Relaxed structures: P63/m Ti3Se4(10-10) on P63/mmc Hf(0001)

3 cells of Ti3Se4(10-10) on 12 of Hf(0001), with [1-210] along [1-210]; the film is strained by +3.0% and −3.1% in the plane and +0.0% along its normal. The learned potential PET-MAD placed the film on the substrate, for up to three pairs of terminations. DFT then relaxed up to 6 Å on each side of the interface, with the rest of the substrate held and the rest of the film rigid, and the same atoms of each slab alone.

The interface (60 Hf, 48 Se and 36 Ti atoms), relaxed in r2SCAN+rVV10:
144
Lattice="-4.7741 -8.269 0 9.5482 -5.5126 0 0 0 40.32" pbc="T T F"
Hf 1.588 -10.107 6.53
Hf 4.771 -10.107 6.53
Hf -3.186 -7.35 6.53
Hf -0.003 -7.35 6.53
Hf 3.179 -7.35 6.53
Hf 6.362 -7.35 6.53
Hf -1.595 -4.594 6.53
Hf 1.588 -4.594 6.53
Hf 4.771 -4.594 6.53
Hf 7.953 -4.594 6.53
Hf -0.003 -1.838 6.53
Hf 3.179 -1.838 6.53
Hf 4.774 -11.945 8.951
Hf -0.001 -9.189 8.951
Hf 3.182 -9.189 8.951
Hf 6.365 -9.189 8.951
Hf -1.592 -6.433 8.951
Hf 1.591 -6.433 8.951
Hf 4.774 -6.433 8.951
Hf 7.956 -6.433 8.951
Hf -0.001 -3.676 8.951
Hf 3.182 -3.676 8.951
Hf 6.365 -3.676 8.951
Hf 1.591 -0.92 8.951
Hf 1.591 -10.107 11.514
Hf 4.774 -10.107 11.514
Hf -3.183 -7.35 11.514
Hf 0 -7.35 11.514
Hf 3.183 -7.35 11.514
Hf 6.365 -7.35 11.514
Hf -1.591 -4.594 11.514
Hf 1.591 -4.594 11.514
Hf 4.774 -4.594 11.514
Hf 7.957 -4.594 11.514
Hf 0 -1.837 11.514
Hf 3.183 -1.838 11.514
Hf 0.063 -9.167 14.002
Hf 3.191 -9.16 14.025
Hf 6.423 -9.185 13.967
Hf -3.223 -9.137 14.046
Hf -1.577 -6.436 14.027
Hf 1.564 -6.428 14.036
Hf 3.193 -3.786 13.991
Hf 6.336 -3.685 14.03
Hf 0.067 -3.643 14.04
Hf 4.767 -11.924 14.051
Hf 7.992 -6.461 14.07
Hf 4.795 -6.436 14.075
Hf 3.22 -1.923 16.247
Hf 4.884 -9.958 16.401
Hf 1.633 -10.135 16.482
Hf -0.038 -7.396 16.53
Hf 6.345 -7.442 16.496
Hf 3.096 -7.274 16.533
Hf -3.179 -7.249 16.503
Hf -1.49 -4.605 16.477
Hf 7.923 -4.604 16.471
Hf 1.601 -4.626 16.555
Hf 4.787 -4.568 16.582
Hf 0.058 -1.883 16.596
Se 1.653 -11.893 18.6
Se -4.729 -8.213 18.551
Se 1.572 -8.43 18.658
Se -1.698 -6.558 18.702
Se -1.529 -9.939 18.805
Se 3.289 -5.436 18.816
Se 0.061 -3.551 18.847
Se 4.603 -10.421 18.938
Ti 6.994 -9.599 19.095
Ti 4.153 -7.951 19.147
Se 6.526 -7.118 19.138
Ti 0.781 -6.003 19.124
Ti 7.707 -5.098 20.316
Ti 4.439 -3.389 20.264
Ti 1.205 -1.493 20.302
Ti 2.514 -10.329 20.476
Ti -0.595 -8.361 20.458
Ti -3.81 -6.697 20.464
Ti 3.009 -5.835 21.436
Ti -0.182 -4.007 21.43
Ti 6.132 -7.754 21.534
Se 3.663 -8.294 21.618
Se 0.545 -6.429 21.617
Se -2.641 -4.649 21.588
Se 5.504 -5.199 21.743
Se 2.303 -3.368 21.732
Se 8.661 -7.042 21.757
Se 0.556 -10.011 22.014
Se -2.566 -8.188 22.046
Se 3.813 -11.808 22.095
Ti 7.44 -5.5 23.443
Ti 4.257 -3.663 23.443
Ti 1.075 -1.825 23.443
Se 6.221 -7.616 24.167
Se 3.038 -5.779 24.167
Se -0.145 -3.941 24.167
Se 6.332 -3.744 24.96
Se 3.149 -1.907 24.96
Se -0.034 -0.069 24.96
Ti 5.107 -5.859 25.686
Ti 1.925 -4.021 25.686
Ti -1.258 -2.183 25.686
Se 4.017 -7.746 27.129
Se 0.835 -5.908 27.129
Se -2.348 -4.07 27.129
Se 7.069 -6.145 27.391
Se 3.886 -4.307 27.391
Se 0.703 -2.469 27.391
Ti 4.796 -13.734 27.606
Ti 1.613 -11.897 27.606
Se 4.086 -11.299 27.575
Ti -1.569 -10.059 27.606
Se 0.903 -9.461 27.575
Se -2.28 -7.623 27.575
Ti 5.241 -9.286 28.753
Ti 2.058 -7.448 28.753
Ti -1.125 -5.611 28.753
Ti 4.927 -6.175 28.916
Ti 1.744 -4.337 28.916
Ti -1.439 -2.5 28.916
Ti 3.776 -11.83 30.033
Ti 0.594 -9.993 30.033
Ti -2.589 -8.155 30.033
Se 9.263 -6.001 30.084
Se 6.08 -4.164 30.084
Se 2.898 -2.326 30.084
Se 6.282 -11.163 30.267
Se 3.099 -9.325 30.267
Se -0.084 -7.488 30.267
Se 6.149 -7.724 30.53
Se 2.966 -5.887 30.53
Se -0.216 -4.049 30.53
Ti 5.065 -9.607 32.023
Ti 1.882 -7.769 32.023
Ti -1.301 -5.932 32.023
Se 3.782 -11.801 32.73
Se 0.6 -9.963 32.73
Se -2.583 -8.126 32.73
Se 3.998 -7.773 33.551
Se 0.816 -5.936 33.551
Se -2.367 -4.098 33.551
Ti 5.999 -11.639 33.798
Ti 2.816 -9.801 33.798
Ti -0.366 -7.964 33.798

The strained slab of P63/m Ti3Se4(10-10) alone (48 Se and 36 Ti atoms), relaxed in r2SCAN+rVV10:
84
Lattice="-4.7741 -8.269 0 9.5482 -5.5126 0 0 0 28.8" pbc="T T F"
Se 4.65 -10.303 6.786
Se 1.467 -8.465 6.786
Se -1.715 -6.628 6.786
Se 9.531 -5.523 6.817
Se 6.348 -3.686 6.817
Se 3.166 -1.848 6.817
Se 6.376 -7.313 7.2
Se 3.194 -5.475 7.2
Se 0.011 -3.638 7.2
Ti 7.078 -9.773 7.436
Ti 3.895 -7.936 7.436
Ti 0.712 -6.098 7.436
Ti 5.737 -12.096 8.421
Ti 2.554 -10.258 8.421
Ti -0.629 -8.42 8.421
Ti 7.534 -5.307 8.352
Ti 4.352 -3.469 8.352
Ti 1.169 -1.632 8.352
Ti 6.138 -7.726 9.731
Ti 2.955 -5.889 9.731
Ti -0.228 -4.051 9.731
Se 6.827 -10.208 9.852
Se 3.644 -8.37 9.852
Se 8.638 -7.071 9.935
Se 0.461 -6.533 9.852
Se 5.455 -5.233 9.935
Se 2.272 -3.396 9.935
Se 3.73 -11.897 10.02
Se 0.547 -10.059 10.02
Se -2.636 -8.222 10.02
Ti 7.444 -5.463 11.62
Ti 4.261 -3.626 11.62
Ti 1.079 -1.788 11.62
Se 6.225 -7.579 12.345
Se 3.042 -5.742 12.345
Se -0.141 -3.904 12.345
Se 9.519 -5.545 13.137
Se 6.336 -3.707 13.137
Se 3.153 -1.87 13.137
Ti 8.294 -7.659 13.863
Ti 5.112 -5.822 13.863
Ti 1.929 -3.984 13.863
Se 7.204 -9.546 15.306
Se 4.021 -7.708 15.306
Se 0.838 -5.871 15.306
Se 7.073 -6.107 15.568
Se 3.89 -4.27 15.568
Se 0.707 -2.432 15.568
Ti 4.8 -13.697 15.783
Ti 1.617 -11.86 15.783
Se 4.09 -11.261 15.752
Ti -1.565 -10.022 15.783
Se 0.907 -9.424 15.752
Se -2.276 -7.586 15.752
Ti 5.245 -9.249 16.931
Ti 2.062 -7.411 16.931
Ti -1.121 -5.573 16.931
Ti 8.114 -7.975 17.094
Ti 4.931 -6.138 17.094
Ti 1.748 -4.3 17.094
Ti 3.78 -11.793 18.211
Ti 0.598 -9.956 18.211
Ti -2.585 -8.118 18.211
Se 9.267 -5.964 18.261
Se 6.084 -4.126 18.261
Se 2.902 -2.289 18.261
Se 6.286 -11.126 18.445
Se 3.103 -9.288 18.445
Se -0.08 -7.451 18.445
Se 6.153 -7.687 18.707
Se 2.97 -5.85 18.707
Se -0.212 -4.012 18.707
Ti 5.069 -9.57 20.2
Ti 1.886 -7.732 20.2
Ti -1.297 -5.895 20.2
Se 3.786 -11.764 20.907
Se 0.604 -9.926 20.907
Se -2.579 -8.089 20.907
Se 7.185 -9.574 21.728
Se 4.002 -7.736 21.728
Se 0.82 -5.899 21.728
Ti 6.003 -11.602 21.976
Ti 2.82 -9.764 21.976
Ti -0.362 -7.927 21.976

The interface (60 Hf, 48 Se and 36 Ti atoms), relaxed in r2SCAN+rVV10:
144
Lattice="-4.7741 -8.269 0 9.5482 -5.5126 0 0 0 40.32" pbc="T T F"
Hf 1.588 -10.107 6.556
Hf 4.771 -10.107 6.556
Hf -3.186 -7.35 6.556
Hf -0.003 -7.35 6.556
Hf 3.179 -7.35 6.556
Hf 6.362 -7.35 6.556
Hf -1.595 -4.594 6.556
Hf 1.588 -4.594 6.556
Hf 4.771 -4.594 6.556
Hf 7.953 -4.594 6.556
Hf -0.003 -1.838 6.556
Hf 3.179 -1.838 6.556
Hf 4.774 -11.945 8.977
Hf -0.001 -9.189 8.977
Hf 3.182 -9.189 8.977
Hf 6.365 -9.189 8.977
Hf -1.592 -6.433 8.977
Hf 1.591 -6.433 8.977
Hf 4.774 -6.433 8.977
Hf 7.956 -6.433 8.977
Hf -0.001 -3.676 8.977
Hf 3.182 -3.676 8.977
Hf 6.365 -3.676 8.977
Hf 1.591 -0.92 8.977
Hf 1.591 -10.107 11.54
Hf 4.774 -10.107 11.54
Hf -3.183 -7.35 11.54
Hf 0 -7.35 11.54
Hf 3.183 -7.35 11.54
Hf 6.365 -7.35 11.54
Hf -1.591 -4.594 11.54
Hf 1.591 -4.594 11.54
Hf 4.774 -4.594 11.54
Hf 7.957 -4.594 11.54
Hf 0 -1.837 11.54
Hf 3.183 -1.838 11.54
Hf 6.25 -9.081 13.934
Hf -1.642 -6.538 13.909
Hf 3.141 -9.287 13.986
Hf 4.898 -6.359 14.038
Hf 1.485 -6.338 14.028
Hf 0.14 -3.586 13.984
Hf 4.793 -11.995 14.076
Hf -3.129 -9.207 14.126
Hf 0.067 -9.226 14.143
Hf 8.004 -6.469 14.165
Hf 3.219 -3.77 14.176
Hf 1.578 -11.899 14.302
Hf -1.611 -4.576 15.957
Hf 3.263 -7.358 16.18
Hf 4.849 -10.113 16.371
Hf -0.2 -7.305 16.434
Hf 0.033 -1.895 16.546
Hf -3.195 -7.33 16.574
Hf 4.69 -4.755 16.648
Hf 7.979 -4.62 16.628
Hf 3.253 -1.896 16.582
Hf 6.452 -7.489 16.716
Hf 1.705 -9.784 16.843
Hf 1.414 -4.528 16.778
Ti -1.707 -4.775 18.435
Ti 1.655 -6.851 18.526
Ti 4.348 -8.394 18.584
Se 3.404 -10.858 18.707
Se 0.03 -8.911 18.782
Se -2.938 -6.931 19.143
Se 6.699 -8.354 19.621
Se 0.55 -4.769 19.596
Se 3.604 -6.534 19.958
Ti 5.461 -10.528 20.401
Ti 2.272 -8.802 20.415
Ti -0.699 -6.943 20.385
Se 4.435 -12.455 21.917
Se 1.249 -10.658 21.921
Se -1.89 -8.791 21.926
Se -2.046 -5.357 22.082
Se 4.284 -9.057 22.152
Se 1.125 -7.22 22.173
Se -0.271 -2.272 22.342
Ti 6.797 -8.387 22.358
Ti 3.63 -6.543 22.449
Se 6.106 -5.941 22.369
Ti 0.454 -4.718 22.357
Se 2.917 -4.095 22.373
Ti 2.485 -12.198 23.545
Ti -0.696 -10.36 23.546
Ti -3.878 -8.516 23.52
Ti 5.374 -10.886 23.686
Ti 2.185 -9.058 23.7
Ti -1.005 -7.2 23.696
Ti 5.806 -6.458 24.844
Ti 2.623 -4.621 24.844
Ti -0.56 -2.783 24.844
Se 6.52 -8.894 24.875
Se 3.337 -7.056 24.875
Se 0.154 -5.219 24.875
Se 8.312 -5.774 25.053
Se 5.129 -3.937 25.053
Se 1.947 -2.099 25.053
Se 3.407 -10.608 25.321
Se 0.224 -8.771 25.321
Se -2.958 -6.933 25.321
Ti 7.08 -4.23 26.761
Ti 3.897 -2.393 26.761
Ti 0.715 -0.555 26.761
Se 5.861 -6.346 27.485
Se 2.678 -4.509 27.485
Se -0.505 -2.671 27.485
Se 4.381 -12.581 28.278
Se 1.198 -10.743 28.278
Se -1.985 -8.906 28.278
Ti 7.93 -6.426 29.004
Ti 4.748 -4.589 29.004
Ti 1.565 -2.751 29.004
Se 6.872 -8.266 30.575
Se 3.69 -6.429 30.575
Se 0.507 -4.591 30.575
Se 3.788 -9.933 30.673
Se 0.605 -8.096 30.673
Se -2.578 -6.258 30.673
Se 6.742 -4.813 30.684
Se 3.56 -2.976 30.684
Se 0.377 -1.138 30.684
Ti 4.476 -12.417 30.864
Ti 1.293 -10.579 30.864
Ti -1.889 -8.742 30.864
Ti 4.874 -8.051 32.188
Ti 1.691 -6.213 32.188
Ti -1.491 -4.376 32.188
Ti 7.831 -6.61 32.251
Ti 4.648 -4.772 32.251
Ti 1.466 -2.935 32.251
Ti 3.506 -10.418 33.056
Ti 0.323 -8.581 33.056
Ti -2.86 -6.743 33.056
Se 4.224 -12.851 33.396
Se 1.042 -11.014 33.396
Se -2.141 -9.176 33.396
Se 5.933 -9.89 33.777
Se 2.75 -8.053 33.777
Se 5.845 -6.37 33.8
Se -0.433 -6.215 33.777
Se 2.663 -4.533 33.8
Se -0.52 -2.695 33.8

The strained slab of P63/m Ti3Se4(10-10) alone (48 Se and 36 Ti atoms), relaxed in r2SCAN+rVV10:
84
Lattice="-4.7741 -8.269 0 9.5482 -5.5126 0 0 0 28.8" pbc="T T F"
Ti 4.901 -8.758 6.694
Ti -2.072 -4.729 6.695
Se 3.447 -10.632 7.032
Se -2.97 -6.925 7.032
Se 0.469 -8.379 7.156
Se 3.98 -6.742 7.886
Se 0.134 -4.52 7.886
Ti 1.584 -6.449 8.047
Se 6.838 -8.373 8.113
Ti 5.564 -10.58 8.64
Ti 2.582 -8.907 8.66
Ti -1.043 -6.813 8.66
Se 1.304 -10.64 10.148
Se -1.909 -8.785 10.148
Se 4.468 -12.474 10.194
Se 4.365 -9.059 10.443
Se 1.156 -7.191 10.38
Se -2.067 -5.346 10.443
Ti 3.685 -6.562 10.609
Se 6.138 -5.926 10.627
Ti 0.436 -4.686 10.609
Se 2.932 -4.114 10.586
Se -0.24 -2.243 10.628
Ti 6.85 -8.354 10.682
Ti 2.503 -12.187 11.789
Ti -0.669 -10.346 11.761
Ti -3.849 -8.519 11.789
Ti 2.208 -9.061 11.948
Ti -0.99 -7.215 11.948
Ti 5.384 -10.894 11.976
Se 6.537 -8.899 13.124
Se 3.355 -7.061 13.124
Ti 5.823 -6.463 13.093
Se 0.172 -5.224 13.124
Ti 2.641 -4.626 13.093
Ti -0.542 -2.788 13.093
Se 8.33 -5.78 13.301
Se 5.147 -3.942 13.301
Se 1.964 -2.105 13.301
Se 3.425 -10.614 13.569
Se 0.242 -8.776 13.569
Se -2.941 -6.938 13.569
Ti 7.098 -4.235 15.009
Ti 3.915 -2.398 15.009
Ti 0.732 -0.56 15.009
Se 5.878 -6.352 15.734
Se 2.696 -4.514 15.734
Se -0.487 -2.676 15.734
Se 4.398 -12.586 16.527
Se 1.216 -10.749 16.527
Se -1.967 -8.911 16.527
Ti 7.948 -6.431 17.252
Ti 4.765 -4.594 17.252
Ti 1.583 -2.756 17.252
Se 6.89 -8.271 18.823
Se 3.707 -6.434 18.823
Se 0.524 -4.596 18.823
Se 3.805 -9.938 18.921
Se 0.622 -8.101 18.921
Se -2.56 -6.263 18.921
Se 6.76 -4.818 18.932
Se 3.577 -2.981 18.932
Se 0.394 -1.143 18.932
Ti 4.494 -12.422 19.112
Ti 1.311 -10.584 19.112
Ti -1.872 -8.747 19.112
Ti 4.892 -8.056 20.436
Ti 1.709 -6.219 20.436
Ti -1.474 -4.381 20.436
Ti 7.849 -6.615 20.499
Ti 4.666 -4.778 20.499
Ti 1.483 -2.94 20.499
Ti 3.523 -10.424 21.305
Ti 0.341 -8.586 21.305
Ti -2.842 -6.749 21.305
Se 4.242 -12.856 21.644
Se 1.059 -11.019 21.644
Se -2.124 -9.181 21.644
Se 5.95 -9.895 22.026
Se 2.768 -8.058 22.026
Se 5.863 -6.375 22.049
Se -0.415 -6.22 22.026
Se 2.68 -4.538 22.049
Se -0.502 -2.7 22.049

The interface (60 Hf, 48 Se and 36 Ti atoms), relaxed in r2SCAN+rVV10:
144
Lattice="-4.7741 -8.269 0 9.5482 -5.5126 0 0 0 43.2" pbc="T T F"
Hf 1.588 -10.107 7.051
Hf 4.771 -10.107 7.051
Hf -3.186 -7.35 7.051
Hf -0.003 -7.35 7.051
Hf 3.179 -7.35 7.051
Hf 6.362 -7.35 7.051
Hf -1.595 -4.594 7.051
Hf 1.588 -4.594 7.051
Hf 4.771 -4.594 7.051
Hf 7.953 -4.594 7.051
Hf -0.003 -1.838 7.051
Hf 3.179 -1.838 7.051
Hf 4.774 -11.945 9.472
Hf -0.001 -9.189 9.472
Hf 3.182 -9.189 9.472
Hf 6.365 -9.189 9.472
Hf -1.592 -6.433 9.472
Hf 1.591 -6.433 9.472
Hf 4.774 -6.433 9.472
Hf 7.956 -6.433 9.472
Hf -0.001 -3.676 9.472
Hf 3.182 -3.676 9.472
Hf 6.365 -3.676 9.472
Hf 1.591 -0.92 9.472
Hf 1.591 -10.107 12.034
Hf 4.774 -10.107 12.034
Hf -3.183 -7.35 12.034
Hf 0 -7.35 12.034
Hf 3.183 -7.35 12.034
Hf 6.365 -7.35 12.034
Hf -1.591 -4.594 12.034
Hf 1.591 -4.594 12.034
Hf 4.774 -4.594 12.034
Hf 7.957 -4.594 12.034
Hf 0 -1.837 12.034
Hf 3.183 -1.838 12.034
Hf 4.776 -11.9 14.483
Hf 0.045 -9.113 14.471
Hf 3.149 -3.717 14.528
Hf 6.315 -3.662 14.51
Hf 1.525 -0.904 14.521
Hf 3.241 -9.167 14.559
Hf 6.433 -9.235 14.599
Hf 1.63 -6.509 14.634
Hf 4.787 -6.498 14.637
Hf 7.967 -6.486 14.595
Hf -1.499 -6.44 14.627
Hf 0.026 -3.707 14.597
Hf -1.481 -9.981 16.797
Hf 3.183 -12.812 16.873
Hf 1.623 -10.072 16.918
Hf -3.201 -7.263 16.924
Hf 4.671 -4.597 16.942
Hf 4.792 -10.104 16.963
Hf 6.406 -7.423 17.022
Hf 1.588 -4.725 16.997
Hf 3.165 -7.418 17.134
Hf -1.558 -4.621 17.078
Hf 0.079 -1.93 17.052
Hf -0.018 -7.467 17.185
Se 9.444 -5.529 18.823
Se 6.272 -3.812 18.83
Se 2.252 -2.936 18.848
Ti 0.13 -10.003 19.457
Ti -2.441 -8.673 19.465
Ti 3.873 -11.457 19.613
Se 2.571 -9.875 21.237
Se -0.556 -8.057 21.174
Se 5.83 -11.752 21.29
Se 7.546 -5.067 21.384
Se 4.285 -3.281 21.414
Se 1.152 -1.463 21.461
Se 7.57 -8.667 21.615
Se 4.389 -6.828 21.598
Se 1.198 -5.001 21.636
Ti 5.079 -9.308 21.677
Ti 1.931 -7.437 21.775
Ti -1.278 -5.586 21.805
Ti 8.706 -6.691 22.943
Ti 5.539 -4.859 22.925
Ti 3.712 -11.677 22.984
Ti 0.544 -9.872 22.97
Ti -2.673 -7.995 22.984
Ti 2.347 -3.041 22.996
Ti 7.298 -9.16 24.135
Ti 4.106 -7.314 24.125
Ti 0.916 -5.507 24.139
Se 4.827 -9.742 24.178
Se 1.638 -7.938 24.22
Se -1.55 -6.093 24.249
Se 6.6 -6.678 24.399
Se 3.428 -4.853 24.415
Se 0.229 -3.008 24.417
Se 4.906 -13.285 24.616
Se 1.723 -11.447 24.616
Se -1.46 -9.61 24.616
Ti 8.593 -6.915 26.056
Ti 5.41 -5.077 26.056
Ti 2.228 -3.24 26.056
Se 7.37 -9.029 26.78
Se 4.187 -7.191 26.78
Se 1.005 -5.354 26.78
Se 7.485 -5.159 27.573
Se 4.302 -3.321 27.573
Se 1.119 -1.484 27.573
Ti 6.266 -7.276 28.299
Ti 3.083 -5.439 28.299
Ti -0.099 -3.601 28.299
Se 5.177 -9.164 29.742
Se 1.994 -7.327 29.742
Se -1.188 -5.489 29.742
Se 8.221 -7.558 30.004
Se 5.038 -5.721 30.004
Se 1.855 -3.883 30.004
Se 5.249 -12.719 30.188
Se 2.066 -10.881 30.188
Se -1.117 -9.044 30.188
Ti 7.535 -5.075 30.242
Ti 4.352 -3.237 30.242
Ti 1.17 -1.4 30.242
Ti 6.407 -10.71 31.387
Ti 3.224 -8.873 31.387
Ti 0.041 -7.035 31.387
Ti 6.086 -7.583 31.516
Ti 2.903 -5.745 31.516
Ti -0.28 -3.908 31.516
Ti 4.929 -13.27 32.526
Ti 1.747 -11.432 32.526
Ti -1.436 -9.595 32.526
Se 7.248 -5.576 32.77
Se 4.066 -3.739 32.77
Se 0.883 -1.901 32.77
Se 4.222 -10.823 33.014
Se 1.039 -8.985 33.014
Se -2.144 -7.148 33.014
Se 7.335 -9.098 33.156
Se 4.152 -7.26 33.156
Se 0.97 -5.422 33.156
Ti 6.336 -10.829 34.613
Ti 3.153 -8.991 34.613
Ti -0.029 -7.154 34.613
Se 4.854 -9.72 36.201
Se 1.671 -7.882 36.201
Se -1.512 -6.045 36.201

The strained slab of P63/m Ti3Se4(10-10) alone (48 Se and 36 Ti atoms), relaxed in r2SCAN+rVV10:
84
Lattice="-4.7741 -8.269 0 9.5482 -5.5126 0 0 0 32" pbc="T T F"
Se 5.25 -12.717 7.038
Se 2.071 -10.872 7.037
Se -1.109 -9.03 7.037
Ti 3.791 -11.569 8.606
Ti 0.609 -9.73 8.606
Ti -2.575 -7.893 8.606
Se 7.549 -5.059 10.019
Se 4.367 -3.221 10.019
Se 1.185 -1.384 10.019
Se 5.878 -11.627 10.242
Se 2.696 -9.79 10.243
Se -0.487 -7.952 10.243
Se 7.62 -8.612 10.415
Se 4.437 -6.774 10.415
Se 1.255 -4.937 10.415
Ti 5.165 -9.188 10.66
Ti 1.982 -7.352 10.66
Ti -1.2 -5.514 10.66
Ti 8.771 -6.619 11.638
Ti 5.588 -4.781 11.638
Ti 2.406 -2.944 11.638
Ti 3.702 -11.719 11.786
Ti 0.52 -9.882 11.786
Ti -2.663 -8.044 11.786
Ti 7.319 -9.135 12.929
Ti 4.137 -7.298 12.929
Ti 0.954 -5.46 12.929
Se 4.843 -9.749 13.078
Se 1.66 -7.911 13.078
Se 6.646 -6.628 13.14
Se -1.523 -6.074 13.078
Se 3.463 -4.791 13.14
Se 0.28 -2.953 13.14
Se 4.923 -13.276 13.398
Se 1.74 -11.439 13.398
Se -1.442 -9.601 13.398
Ti 8.61 -6.907 14.838
Ti 5.428 -5.069 14.838
Ti 2.245 -3.231 14.838
Se 7.387 -9.02 15.563
Se 4.205 -7.183 15.563
Se 1.022 -5.345 15.563
Se 7.502 -5.151 16.356
Se 4.319 -3.313 16.356
Se 1.137 -1.476 16.356
Ti 6.283 -7.268 17.081
Ti 3.101 -5.431 17.081
Ti -0.082 -3.593 17.081
Se 5.194 -9.156 18.524
Se 2.012 -7.318 18.524
Se -1.171 -5.481 18.524
Se 8.238 -7.55 18.787
Se 5.055 -5.713 18.787
Se 1.872 -3.875 18.787
Se 5.266 -12.71 18.971
Se 2.083 -10.873 18.971
Se -1.1 -9.035 18.971
Ti 7.552 -5.067 19.024
Ti 4.37 -3.229 19.024
Ti 1.187 -1.392 19.024
Ti 6.424 -10.702 20.169
Ti 3.241 -8.864 20.169
Ti 0.058 -7.027 20.169
Ti 6.103 -7.575 20.298
Ti 2.92 -5.737 20.298
Ti -0.262 -3.9 20.298
Ti 4.946 -13.262 21.309
Ti 1.764 -11.424 21.309
Ti -1.419 -9.586 21.309
Se 7.265 -5.568 21.552
Se 4.083 -3.731 21.552
Se 0.9 -1.893 21.552
Se 4.239 -10.815 21.796
Se 1.056 -8.977 21.796
Se -2.127 -7.139 21.796
Se 7.352 -9.089 21.938
Se 4.17 -7.252 21.938
Se 0.987 -5.414 21.938
Ti 6.353 -10.82 23.396
Ti 3.171 -8.983 23.396
Ti -0.012 -7.145 23.396
Se 4.871 -9.711 24.983
Se 1.688 -7.874 24.983
Se -1.495 -6.036 24.983
